Relaxed structures from a DFT study of these cases:
- Al vacancy in Al3Y (P63/mmc)
- Y vacancy in Al3Y (P63/mmc)
- interstitial Y in Al3Y (P63/mmc)
- interstitial Al in Al3Y (P63/mmc)
- Y on Al's site in Al3Y (P63/mmc)
- Al on Y's site in Al3Y (P63/mmc)

They can include metastable forms and reference structures, such as a clean host or a free molecule. Learned potentials proposed many of the starting structures, and made any amorphous part.

A periodic cell (Al216Y73), relaxed in r2SCAN:
289
Lattice="0 0 18.274 18.8951 0 0 -9.4475 16.3636 0" pbc="T T T"
Al 7.661 0.789 1.144
Al 11.235 0.789 1.144
Y 6.297 3.636 1.133
Y 12.598 3.636 1.133
Al 9.448 3.874 1.135
Al 4.513 6.24 1.144
Al 8.078 6.245 1.135
Al 10.817 6.245 1.135
Al 14.382 6.24 1.144
Y -3.146 9.093 1.135
Y 3.146 9.093 1.135
Y 9.448 9.092 1.133
Al 6.3 9.335 1.144
Al 12.595 9.335 1.144
Y 0 14.542 1.135
Al 4.917 0.788 1.174
Al 13.978 0.788 1.174
Al 3.141 3.864 1.174
Al 15.755 3.864 1.174
Al -1.776 6.259 1.165
Al 1.776 6.259 1.165
Al 0 9.328 1.153
Al -4.915 11.696 1.165
Al -1.369 11.699 1.153
Al 1.369 11.699 1.153
Al 4.915 11.696 1.165
Al 7.672 11.712 1.174
Al 11.224 11.712 1.174
Al -3.139 14.772 1.165
Al 3.139 14.772 1.165
Al 1.42 0.82 1.265
Al 17.475 0.82 1.265
Al 9.448 14.724 1.265
Y 0 3.701 1.41
Y -6.242 14.513 1.41
Y 6.242 14.513 1.41
Al 6.325 1.606 3.438
Al 12.57 1.606 3.438
Y 9.448 1.831 3.414
Al 4.553 4.674 3.438
Al 8.074 4.662 3.422
Al 10.821 4.662 3.422
Al 14.342 4.674 3.438
Al 9.448 7.04 3.422
Al -3.176 7.067 3.437
Al 3.176 7.067 3.437
Y 6.309 7.266 3.414
Y 12.586 7.266 3.414
Al -4.915 10.08 3.437
Al -1.374 10.116 3.432
Al 1.374 10.116 3.432
Al 4.915 10.08 3.437
Al 7.676 10.083 3.438
Al 11.219 10.083 3.438
Al 0 12.495 3.432
Al -1.739 15.58 3.437
Al 1.739 15.58 3.437
Al 0 1.565 3.512
Y 3.167 1.828 3.486
Y 15.728 1.828 3.486
Al -1.847 4.711 3.489
Al 1.847 4.711 3.489
Y 0 7.276 3.451
Al -6.292 12.409 3.489
Al 6.292 12.409 3.489
Y -3.146 12.725 3.451
Y 3.146 12.725 3.451
Y 9.448 12.707 3.486
Al -8.092 15.581 3.512
Al -4.445 15.608 3.489
Al 4.445 15.608 3.489
Al 8.092 15.581 3.512
Al 4.956 0.8 5.737
Al 7.696 0.8 5.713
Al 11.199 0.8 5.713
Al 13.94 0.8 5.737
Y 6.309 3.643 5.723
Y 12.586 3.643 5.723
Y 0 3.658 5.706
Al 3.171 3.892 5.737
Al 9.448 3.873 5.707
Al 15.724 3.892 5.737
Al 8.078 6.245 5.707
Al 10.817 6.245 5.707
Al -1.795 6.268 5.73
Al 1.795 6.268 5.73
Al 4.541 6.265 5.713
Al 14.354 6.265 5.713
Y -3.143 9.095 5.726
Y 3.143 9.095 5.726
Y 9.448 9.078 5.723
Al 0 9.329 5.714
Al 6.293 9.298 5.713
Al 12.602 9.298 5.713
Al -4.917 11.675 5.73
Al -1.368 11.699 5.714
Al 1.368 11.699 5.714
Al 4.917 11.675 5.73
Al 7.663 11.672 5.737
Al 11.232 11.672 5.737
Y -6.28 14.535 5.706
Y 0 14.538 5.726
Y 6.28 14.535 5.706
Al -3.122 14.784 5.73
Al 3.122 14.784 5.73
Al 1.377 0.795 5.752
Al 17.518 0.795 5.752
Al 9.448 14.774 5.752
Al 0 1.593 7.995
Al 6.318 1.587 7.995
Al 12.577 1.587 7.995
Y 3.165 1.827 7.995
Y 9.448 1.835 7.995
Y 15.73 1.827 7.995
Al -1.78 4.673 7.995
Al 1.78 4.673 7.995
Al 4.534 4.678 7.995
Al 8.082 4.666 7.995
Al 10.813 4.666 7.995
Al 14.362 4.678 7.995
Al -3.163 7.046 7.995
Al 3.163 7.046 7.995
Al 9.448 7.031 7.995
Y 0 7.28 7.995
Y 6.313 7.264 7.995
Y 12.582 7.264 7.995
Al -4.927 10.101 7.995
Al -1.367 10.12 7.995
Al 1.367 10.12 7.995
Al 4.927 10.101 7.995
Al 7.663 10.099 7.995
Al 11.232 10.099 7.995
Al -6.29 12.486 7.995
Al 0 12.487 7.995
Al 6.29 12.486 7.995
Y -3.143 12.723 7.995
Y 3.143 12.723 7.995
Y 9.448 12.709 7.995
Al -8.068 15.567 7.995
Al -4.51 15.568 7.995
Al -1.764 15.58 7.995
Al 1.764 15.58 7.995
Al 4.51 15.568 7.995
Al 8.068 15.567 7.995
Al 1.377 0.795 10.237
Al 17.518 0.795 10.237
Al 9.448 14.774 10.237
Al 4.956 0.8 10.253
Al 7.696 0.8 10.277
Al 11.199 0.8 10.277
Al 13.94 0.8 10.253
Y 6.309 3.643 10.266
Y 12.586 3.643 10.266
Y 0 3.658 10.283
Al 3.171 3.892 10.253
Al 9.448 3.873 10.283
Al 15.724 3.892 10.253
Al 8.078 6.245 10.283
Al 10.817 6.245 10.283
Al -1.795 6.268 10.259
Al 1.795 6.268 10.259
Al 4.541 6.265 10.277
Al 14.354 6.265 10.277
Y -3.143 9.095 10.264
Y 3.143 9.095 10.264
Y 9.448 9.078 10.266
Al 0 9.329 10.276
Al 6.293 9.298 10.277
Al 12.602 9.298 10.277
Al -4.917 11.675 10.259
Al -1.368 11.699 10.276
Al 1.368 11.699 10.276
Al 4.917 11.675 10.259
Al 7.663 11.672 10.253
Al 11.232 11.672 10.253
Y -6.28 14.535 10.283
Y 0 14.538 10.264
Y 6.28 14.535 10.283
Al -3.122 14.784 10.259
Al 3.122 14.784 10.259
Al 0 1.565 12.478
Y 3.167 1.828 12.504
Y 15.728 1.828 12.504
Al -1.847 4.711 12.501
Al 1.847 4.711 12.501
Y 0 7.276 12.539
Al -6.292 12.409 12.501
Al 6.292 12.409 12.501
Y -3.146 12.725 12.539
Y 3.146 12.725 12.539
Y 9.448 12.707 12.504
Al -8.092 15.581 12.478
Al -4.445 15.608 12.501
Al 4.445 15.608 12.501
Al 8.092 15.581 12.478
Al 6.325 1.606 12.552
Al 12.57 1.606 12.552
Y 9.448 1.831 12.575
Al 4.553 4.674 12.552
Al 8.074 4.662 12.568
Al 10.821 4.662 12.568
Al 14.342 4.674 12.552
Al 9.448 7.04 12.568
Al -3.176 7.067 12.553
Al 3.176 7.067 12.553
Y 6.309 7.266 12.575
Y 12.586 7.266 12.575
Al -4.915 10.08 12.553
Al -1.374 10.116 12.558
Al 1.374 10.116 12.558
Al 4.915 10.08 12.553
Al 7.676 10.083 12.552
Al 11.219 10.083 12.552
Al 0 12.495 12.558
Al -1.739 15.58 12.553
Al 1.739 15.58 12.553
Y 0 3.701 14.58
Y -6.242 14.513 14.58
Y 6.242 14.513 14.58
Al 1.42 0.82 14.725
Al 17.475 0.82 14.725
Al 9.448 14.724 14.725
Al 4.917 0.788 14.816
Al 7.661 0.789 14.846
Al 11.235 0.789 14.846
Al 13.978 0.788 14.816
Al 3.141 3.864 14.816
Al 15.755 3.864 14.816
Al 4.513 6.24 14.846
Al 14.382 6.24 14.846
Al -1.776 6.259 14.825
Al 1.776 6.259 14.825
Al 0 9.328 14.836
Al 6.3 9.335 14.846
Al 12.595 9.335 14.846
Al -4.915 11.696 14.825
Al -1.369 11.699 14.836
Al 1.369 11.699 14.836
Al 4.915 11.696 14.825
Al 7.672 11.712 14.816
Al 11.224 11.712 14.816
Al -3.139 14.772 14.825
Al 3.139 14.772 14.825
Y 6.297 3.636 14.856
Y 12.598 3.636 14.856
Al 9.448 3.874 14.855
Al 8.078 6.245 14.855
Al 10.817 6.245 14.855
Y -3.146 9.093 14.855
Y 3.146 9.093 14.855
Y 9.448 9.092 14.856
Y 0 14.542 14.855
Y 0 0 17.132
Al 6.268 1.569 17.132
Al 12.627 1.569 17.132
Y 3.124 1.804 17.132
Y 9.448 1.811 17.132
Y 15.771 1.804 17.132
Al 0 2.629 17.132
Al 4.492 4.644 17.132
Al 14.403 4.644 17.132
Al -1.747 4.682 17.132
Al 1.747 4.682 17.132
Al 8.079 4.664 17.132
Al 10.816 4.664 17.132
Al -3.134 7.042 17.132
Al 3.134 7.042 17.132
Al 9.448 7.035 17.132
Y 0 7.307 17.132
Y 6.292 7.277 17.132
Y 12.603 7.277 17.132
Al -4.916 10.129 17.132
Al -1.366 10.12 17.132
Al 1.366 10.12 17.132
Al 4.916 10.129 17.132
Al 7.672 10.151 17.132
Al 11.223 10.151 17.132
Al -6.267 12.51 17.132
Al 0 12.486 17.132
Al 6.267 12.51 17.132
Y -3.12 12.71 17.132
Y 3.12 12.71 17.132
Y 9.448 12.757 17.132
Al -7.171 15.049 17.132
Al 7.171 15.049 17.132
Al -4.52 15.536 17.132
Al 4.52 15.536 17.132
Al -1.782 15.557 17.132
Al 1.782 15.557 17.132

A periodic cell (Al217Y72), relaxed in r2SCAN:
289
Lattice="0 0 18.274 18.8951 0 0 -9.4475 16.3636 0" pbc="T T T"
Al 13.658 0.613 1.142
Al 17.833 0.613 1.142
Al 1.511 0.796 1.142
Al 4.927 0.791 1.142
Al 7.67 0.791 1.142
Al 11.085 0.796 1.142
Al 15.746 1.818 1.142
Y -0.048 3.609 1.142
Y 6.298 3.634 1.142
Y 12.644 3.609 1.142
Al 3.128 3.857 1.142
Al 9.469 3.857 1.142
Al 15.746 4.229 1.142
Al 1.755 6.235 1.142
Al 4.504 6.237 1.142
Al 8.093 6.237 1.142
Al 10.842 6.235 1.142
Al -1.704 6.365 1.142
Al 14.301 6.365 1.142
Y -3.149 9.123 1.142
Y 3.147 9.092 1.142
Y 9.45 9.092 1.142
Al 0 9.326 1.142
Al 6.298 9.345 1.142
Al 12.597 9.326 1.142
Al -4.931 11.699 1.142
Al -1.368 11.699 1.142
Al 1.371 11.701 1.142
Al 4.926 11.727 1.142
Al 7.671 11.727 1.142
Al 11.226 11.701 1.142
Y -6.271 14.53 1.142
Y -0.027 14.53 1.142
Y 6.298 14.601 1.142
Al 3.083 14.657 1.142
Al 9.514 14.657 1.142
Al -3.149 14.785 1.142
Al 6.298 1.578 3.429
Y 3.176 1.822 3.448
Y 9.42 1.822 3.448
Al 1.763 4.654 3.43
Al 4.512 4.662 3.424
Al 8.084 4.662 3.424
Al 10.834 4.654 3.43
Al 3.144 7.032 3.424
Al 9.452 7.032 3.424
Al -3.149 7.075 3.432
Y 0.017 7.295 3.448
Y 6.298 7.273 3.412
Y 12.58 7.295 3.448
Al -4.926 10.121 3.432
Al -1.372 10.121 3.432
Al 1.367 10.12 3.429
Al 4.93 10.125 3.424
Al 7.666 10.125 3.424
Al 11.23 10.12 3.429
Al -6.295 12.492 3.432
Al -0.004 12.492 3.432
Al 6.298 12.51 3.43
Y -3.149 12.727 3.426
Y 3.139 12.702 3.448
Y 9.458 12.702 3.448
Al -8.044 15.554 3.432
Al -4.518 15.569 3.432
Al -1.78 15.569 3.432
Al 1.746 15.554 3.432
Al 0.047 1.569 3.48
Al 12.55 1.569 3.48
Al -1.767 4.71 3.48
Al 14.364 4.71 3.48
Al 4.485 15.539 3.48
Al 8.112 15.539 3.48
Y 15.746 1.818 3.808
Al 1.43 0.771 5.731
Al 4.93 0.787 5.721
Al 7.667 0.787 5.721
Al 11.167 0.771 5.731
Y -0.007 3.632 5.736
Y 6.298 3.635 5.706
Y 12.604 3.632 5.736
Al 3.15 3.875 5.717
Al 9.446 3.875 5.717
Al 1.782 6.245 5.717
Al 4.524 6.248 5.705
Al 8.073 6.248 5.705
Al 10.815 6.245 5.717
Al -1.766 6.307 5.731
Al 14.363 6.307 5.731
Y -3.149 9.12 5.723
Y 3.148 9.092 5.706
Y 9.449 9.092 5.706
Al -0.003 9.33 5.721
Al 6.298 9.322 5.705
Al 12.599 9.33 5.721
Al -4.924 11.703 5.717
Al -1.375 11.703 5.717
Al 1.366 11.701 5.721
Al 4.93 11.698 5.717
Al 7.667 11.698 5.717
Al 11.231 11.701 5.721
Y -6.273 14.531 5.723
Y -0.026 14.531 5.723
Y 6.298 14.553 5.736
Al 3.102 14.74 5.731
Al 9.494 14.74 5.731
Al -3.149 14.776 5.717
Al 13.857 0.727 5.785
Al 17.635 0.727 5.785
Al 15.746 4 5.785
Y 15.746 1.818 7.93
Al 0.024 1.577 8.023
Al 6.298 1.586 7.998
Al 12.573 1.577 8.023
Y 3.162 1.825 8.008
Y 9.435 1.825 8.008
Al -1.771 4.687 8.023
Al 1.788 4.669 7.999
Al 4.53 4.668 7.994
Al 8.067 4.668 7.994
Al 10.809 4.669 7.999
Al 14.368 4.687 8.023
Al 3.158 7.043 7.994
Al 9.438 7.043 7.994
Al -3.149 7.065 8.003
Y 0.012 7.28 8.008
Y 6.298 7.273 7.989
Y 12.585 7.28 8.008
Al -4.929 10.119 8.002
Al -1.369 10.119 8.002
Al 1.373 10.116 7.998
Al 4.927 10.107 7.994
Al 7.67 10.107 7.994
Al 11.224 10.116 7.998
Al -6.298 12.49 8.002
Al 0 12.49 8.002
Al 6.298 12.481 7.999
Y -3.149 12.727 8.002
Y 3.148 12.713 8.008
Y 9.448 12.713 8.008
Al -8.053 15.558 8.003
Al -4.518 15.573 8.002
Al -1.78 15.573 8.002
Al 1.754 15.558 8.003
Al 4.503 15.554 8.023
Al 8.094 15.554 8.023
Al 1.378 0.786 10.279
Al 4.931 0.791 10.279
Al 7.666 0.791 10.279
Al 11.218 0.786 10.279
Al 13.991 0.805 10.279
Al 17.501 0.805 10.279
Y 0.011 3.643 10.279
Y 6.298 3.636 10.279
Y 12.585 3.643 10.279
Al 15.746 3.845 10.279
Al 3.161 3.882 10.279
Al 9.436 3.882 10.279
Al -1.779 6.255 10.279
Al 1.793 6.251 10.279
Al 4.531 6.252 10.279
Al 8.066 6.252 10.279
Al 10.804 6.251 10.279
Al 14.376 6.255 10.279
Y -3.149 9.105 10.279
Y 3.149 9.091 10.279
Y 9.448 9.091 10.279
Al 0.001 9.329 10.279
Al 6.298 9.314 10.279
Al 12.596 9.329 10.279
Al -4.928 11.701 10.279
Al -1.371 11.701 10.279
Al 1.369 11.698 10.279
Al 4.931 11.686 10.279
Al 7.666 11.686 10.279
Al 11.228 11.698 10.279
Y -6.286 14.538 10.279
Y -0.012 14.538 10.279
Y 6.298 14.532 10.279
Al -3.149 14.781 10.279
Al 3.14 14.777 10.279
Al 9.456 14.777 10.279
Al 0.024 1.577 12.535
Al 12.573 1.577 12.535
Y 3.162 1.825 12.55
Y 9.435 1.825 12.55
Al -1.771 4.687 12.535
Al 14.368 4.687 12.535
Y 0.012 7.28 12.55
Y 12.585 7.28 12.55
Y 3.148 12.713 12.55
Y 9.448 12.713 12.55
Al 4.503 15.554 12.535
Al 8.094 15.554 12.535
Al 6.298 1.586 12.56
Y 15.746 1.818 12.628
Al 1.788 4.669 12.559
Al 4.53 4.668 12.565
Al 8.067 4.668 12.565
Al 10.809 4.669 12.559
Al 3.158 7.043 12.565
Al 9.438 7.043 12.565
Al -3.149 7.065 12.555
Y 6.298 7.273 12.569
Al -4.929 10.119 12.557
Al -1.369 10.119 12.557
Al 1.373 10.116 12.56
Al 4.927 10.107 12.565
Al 7.67 10.107 12.565
Al 11.224 10.116 12.56
Al -6.298 12.49 12.557
Al 0 12.49 12.557
Al 6.298 12.481 12.559
Y -3.149 12.727 12.557
Al -8.053 15.558 12.555
Al -4.518 15.573 12.557
Al -1.78 15.573 12.557
Al 1.754 15.558 12.555
Al 13.857 0.727 14.773
Al 17.635 0.727 14.773
Al 1.43 0.771 14.827
Al 4.93 0.787 14.837
Al 7.667 0.787 14.837
Al 11.167 0.771 14.827
Y -0.007 3.632 14.823
Y 12.604 3.632 14.823
Al 3.15 3.875 14.841
Al 9.446 3.875 14.841
Al 15.746 4 14.773
Al 1.782 6.245 14.841
Al 10.815 6.245 14.841
Al -1.766 6.307 14.827
Al 14.363 6.307 14.827
Y -3.149 9.12 14.835
Al -0.003 9.33 14.837
Al 12.599 9.33 14.837
Al -4.924 11.703 14.841
Al -1.375 11.703 14.841
Al 1.366 11.701 14.837
Al 4.93 11.698 14.841
Al 7.667 11.698 14.841
Al 11.231 11.701 14.837
Y -6.273 14.531 14.835
Y -0.026 14.531 14.835
Y 6.298 14.553 14.823
Al 3.102 14.74 14.827
Al 9.494 14.74 14.827
Al -3.149 14.776 14.841
Y 6.298 3.635 14.853
Al 4.524 6.248 14.853
Al 8.073 6.248 14.853
Y 3.148 9.092 14.853
Y 9.449 9.092 14.853
Al 6.298 9.322 14.853
Y 15.746 1.818 16.75
Al 0.047 1.569 17.079
Al 6.298 1.578 17.129
Al 12.55 1.569 17.079
Y 3.176 1.822 17.11
Y 9.42 1.822 17.11
Al -1.767 4.71 17.079
Al 1.763 4.654 17.128
Al 4.512 4.662 17.134
Al 8.084 4.662 17.134
Al 10.834 4.654 17.128
Al 14.364 4.71 17.079
Al 3.144 7.032 17.134
Al 9.452 7.032 17.134
Al -3.149 7.075 17.126
Y 0.017 7.295 17.11
Y 6.298 7.273 17.147
Y 12.58 7.295 17.11
Al -4.926 10.121 17.126
Al -1.372 10.121 17.126
Al 1.367 10.12 17.129
Al 4.93 10.125 17.134
Al 7.666 10.125 17.134
Al 11.23 10.12 17.129
Al -6.295 12.492 17.126
Al -0.004 12.492 17.126
Al 6.298 12.51 17.128
Y -3.149 12.727 17.132
Y 3.139 12.702 17.11
Y 9.458 12.702 17.11
Al 4.485 15.539 17.079
Al 8.112 15.539 17.079
Al -8.044 15.554 17.126
Al -4.518 15.569 17.126
Al -1.78 15.569 17.126
Al 1.746 15.554 17.126

A periodic cell (Al217Y72), relaxed in r2SCAN:
289
Lattice="0 0 18.274 18.8951 0 0 -9.4475 16.3636 0" pbc="T T T"
Al 7.7 0.811 1.148
Al 11.227 0.795 1.148
Al 13.964 0.795 1.148
Al 17.491 0.811 1.148
Y 12.595 3.637 1.142
Al 3.148 3.854 1.146
Al 9.45 3.873 1.148
Al 15.741 3.873 1.148
Al -1.784 6.244 1.145
Al 1.78 6.24 1.14
Al 4.516 6.24 1.14
Al 8.08 6.244 1.145
Al 10.819 6.243 1.148
Al 14.372 6.243 1.148
Y 3.148 9.092 1.127
Al -0.006 9.333 1.14
Al 6.302 9.333 1.14
Al 12.596 9.29 1.148
Al -1.387 11.71 1.146
Al 1.362 11.702 1.14
Al 4.934 11.702 1.14
Al 7.683 11.71 1.146
Al 3.148 14.786 1.145
Al 1.334 0.825 1.195
Al 4.962 0.825 1.195
Y -0.012 3.662 1.164
Y 6.308 3.662 1.164
Y -3.134 9.07 1.164
Y 9.43 9.07 1.164
Al -4.918 11.654 1.195
Al 11.214 11.654 1.195
Y 0.026 14.542 1.164
Y 6.27 14.543 1.164
Al -3.104 14.796 1.195
Al 9.4 14.795 1.195
Y -6.3 14.546 1.524
Al -0.048 1.625 3.447
Al 6.344 1.625 3.447
Al 12.595 1.588 3.433
Y 9.472 1.834 3.439
Y 15.719 1.834 3.439
Al -1.784 4.663 3.437
Al 1.779 4.666 3.433
Al 4.517 4.666 3.433
Al 8.08 4.663 3.437
Al 10.821 4.661 3.433
Al 14.37 4.662 3.433
Al -3.153 7.034 3.437
Al 3.148 7.042 3.421
Al 9.449 7.034 3.437
Y 12.595 7.244 3.439
Y -0.003 7.273 3.421
Y 6.298 7.273 3.421
Al -4.917 10.057 3.447
Al -1.369 10.119 3.433
Al 1.373 10.116 3.421
Al 4.923 10.116 3.421
Al 7.665 10.119 3.433
Al 11.212 10.057 3.447
Al 0 12.49 3.433
Al 6.296 12.49 3.433
Y 3.148 12.73 3.421
Al -1.721 15.593 3.447
Al 1.779 15.577 3.437
Al 4.517 15.577 3.437
Al 8.016 15.593 3.447
Y 3.148 1.811 3.451
Al -6.3 12.365 3.501
Y -3.157 12.732 3.451
Y 9.453 12.732 3.451
Al -8.189 15.637 3.501
Al -4.41 15.637 3.501
Y -6.3 14.546 5.646
Al 1.353 0.81 5.739
Al 4.943 0.81 5.739
Al 7.692 0.806 5.719
Al 11.226 0.791 5.717
Al 13.965 0.792 5.717
Al 17.499 0.806 5.719
Y 12.595 3.637 5.717
Y -0.002 3.651 5.724
Y 6.298 3.651 5.724
Al 3.148 3.884 5.715
Al 9.446 3.874 5.717
Al 15.744 3.874 5.717
Al -1.777 6.248 5.714
Al 8.073 6.248 5.714
Al 10.816 6.246 5.717
Al 14.375 6.246 5.717
Al 1.777 6.258 5.709
Al 4.519 6.258 5.709
Y -3.139 9.084 5.724
Y 3.148 9.092 5.705
Y 9.434 9.084 5.724
Al 0.008 9.321 5.709
Al 6.288 9.321 5.709
Al 12.596 9.299 5.719
Al -4.921 11.678 5.739
Al -1.362 11.696 5.715
Al 1.379 11.696 5.709
Al 4.917 11.696 5.709
Al 7.658 11.696 5.715
Al 11.217 11.678 5.739
Y 0.011 14.54 5.724
Y 6.285 14.54 5.724
Al -3.126 14.787 5.739
Al 3.148 14.779 5.714
Al 9.422 14.787 5.739
Al -0.01 1.587 7.995
Al 6.306 1.587 7.995
Al 12.595 1.584 7.995
Y 3.148 1.832 7.995
Y 9.458 1.826 7.995
Y 15.732 1.826 7.995
Al -1.782 4.666 7.995
Al 1.78 4.679 7.995
Al 4.516 4.679 7.995
Al 8.078 4.666 7.995
Al 10.817 4.664 7.995
Al 14.374 4.664 7.995
Al -3.149 7.035 7.995
Al 9.445 7.035 7.995
Al 3.148 7.05 7.995
Y -0.002 7.273 7.995
Y 6.298 7.273 7.995
Y 12.595 7.259 7.995
Al -4.93 10.109 7.995
Al -1.358 10.114 7.995
Al 1.38 10.112 7.995
Al 4.916 10.112 7.995
Al 7.654 10.114 7.995
Al 11.226 10.109 7.995
Al -6.3 12.52 7.995
Al 0.01 12.483 7.995
Al 6.286 12.483 7.995
Y -3.139 12.721 7.995
Y 3.148 12.729 7.995
Y 9.435 12.721 7.995
Al -8.055 15.559 7.995
Al -4.545 15.559 7.995
Al -1.772 15.579 7.995
Al 1.781 15.574 7.995
Al 4.515 15.574 7.995
Al 8.068 15.579 7.995
Al 1.353 0.81 10.251
Al 4.943 0.81 10.251
Al 7.692 0.806 10.271
Al 11.226 0.791 10.272
Al 13.965 0.792 10.273
Al 17.499 0.806 10.271
Y 12.595 3.637 10.272
Y -0.002 3.651 10.266
Y 6.298 3.651 10.266
Al 3.148 3.884 10.275
Al 9.446 3.874 10.273
Al 15.744 3.874 10.273
Al -1.777 6.248 10.276
Al 8.073 6.248 10.276
Al 10.816 6.246 10.273
Al 14.375 6.246 10.272
Al 1.777 6.258 10.28
Al 4.519 6.258 10.28
Y -3.139 9.084 10.266
Y 3.148 9.092 10.285
Y 9.434 9.084 10.266
Al 0.008 9.321 10.28
Al 6.288 9.321 10.28
Al 12.596 9.299 10.271
Al -4.921 11.678 10.251
Al -1.362 11.696 10.275
Al 1.379 11.696 10.28
Al 4.917 11.696 10.28
Al 7.658 11.696 10.275
Al 11.217 11.678 10.251
Y -6.3 14.546 10.344
Y 0.011 14.54 10.266
Y 6.285 14.54 10.266
Al -3.126 14.787 10.251
Al 3.148 14.779 10.276
Al 9.422 14.787 10.251
Al -0.048 1.625 12.543
Al 6.344 1.625 12.543
Y 3.148 1.811 12.539
Al -4.917 10.057 12.543
Al 11.212 10.057 12.543
Al -6.3 12.365 12.489
Y -3.157 12.732 12.538
Y 9.453 12.732 12.539
Al -8.189 15.637 12.489
Al -4.41 15.637 12.489
Al -1.721 15.593 12.543
Al 8.016 15.593 12.543
Al 12.595 1.588 12.557
Y 9.472 1.834 12.551
Y 15.719 1.834 12.551
Al -1.784 4.663 12.553
Al 1.779 4.666 12.557
Al 4.517 4.666 12.557
Al 8.08 4.663 12.553
Al 10.821 4.661 12.557
Al 14.37 4.662 12.557
Al -3.153 7.034 12.553
Al 3.148 7.042 12.569
Al 9.449 7.034 12.553
Y 12.595 7.244 12.551
Y -0.003 7.273 12.568
Y 6.298 7.273 12.568
Al -1.369 10.119 12.557
Al 1.373 10.116 12.569
Al 4.923 10.116 12.569
Al 7.665 10.119 12.557
Al 0 12.49 12.557
Al 6.296 12.49 12.557
Y 3.148 12.73 12.568
Al 1.779 15.577 12.553
Al 4.517 15.577 12.553
Y -6.3 14.546 14.466
Al 1.334 0.825 14.794
Al 4.962 0.825 14.794
Al 7.7 0.811 14.842
Al 11.227 0.795 14.842
Al 13.964 0.795 14.842
Al 17.491 0.811 14.842
Y 12.595 3.637 14.848
Y -0.012 3.662 14.825
Y 6.308 3.662 14.826
Al 3.148 3.854 14.844
Al 9.45 3.873 14.842
Al 15.741 3.873 14.842
Al -1.784 6.244 14.845
Al 1.78 6.24 14.85
Al 4.516 6.24 14.85
Al 8.08 6.244 14.845
Al 10.819 6.243 14.842
Al 14.372 6.243 14.842
Y -3.134 9.07 14.826
Y 9.43 9.07 14.826
Al -0.006 9.333 14.85
Al 6.302 9.333 14.85
Al 12.596 9.29 14.842
Al -4.918 11.654 14.794
Al -1.387 11.71 14.844
Al 1.362 11.702 14.85
Al 4.934 11.702 14.85
Al 7.683 11.71 14.844
Al 11.214 11.654 14.794
Y 0.026 14.542 14.826
Y 6.27 14.543 14.825
Al -3.104 14.796 14.794
Al 3.148 14.786 14.845
Al 9.4 14.795 14.794
Y 3.148 9.092 14.862
Al 12.595 1.58 17.132
Al -0.067 1.708 17.132
Al 6.363 1.708 17.132
Y 3.148 1.764 17.132
Y 9.474 1.835 17.132
Y 15.717 1.835 17.132
Al 1.775 4.638 17.132
Al 4.521 4.638 17.132
Al -1.78 4.663 17.132
Al 8.075 4.663 17.132
Al 10.814 4.666 17.132
Al 14.377 4.666 17.132
Al -3.151 7.038 17.132
Al 3.148 7.019 17.132
Al 9.447 7.038 17.132
Y 12.595 7.242 17.132
Y -0.003 7.272 17.132
Y 6.299 7.272 17.132
Al -4.854 9.999 17.132
Al 11.15 9.999 17.132
Al -1.396 10.13 17.132
Al 1.353 10.128 17.132
Al 4.942 10.128 17.132
Al 7.692 10.13 17.132
Al -6.3 12.136 17.132
Al -0.023 12.507 17.132
Al 6.319 12.508 17.132
Y 3.148 12.73 17.132
Y -3.198 12.755 17.132
Y 9.494 12.755 17.132
Al -6.3 14.546 17.132
Al -1.639 15.568 17.132
Al 1.777 15.573 17.132
Al 4.519 15.573 17.132
Al 7.935 15.568 17.132
Al -8.387 15.751 17.132
Al -4.212 15.751 17.132
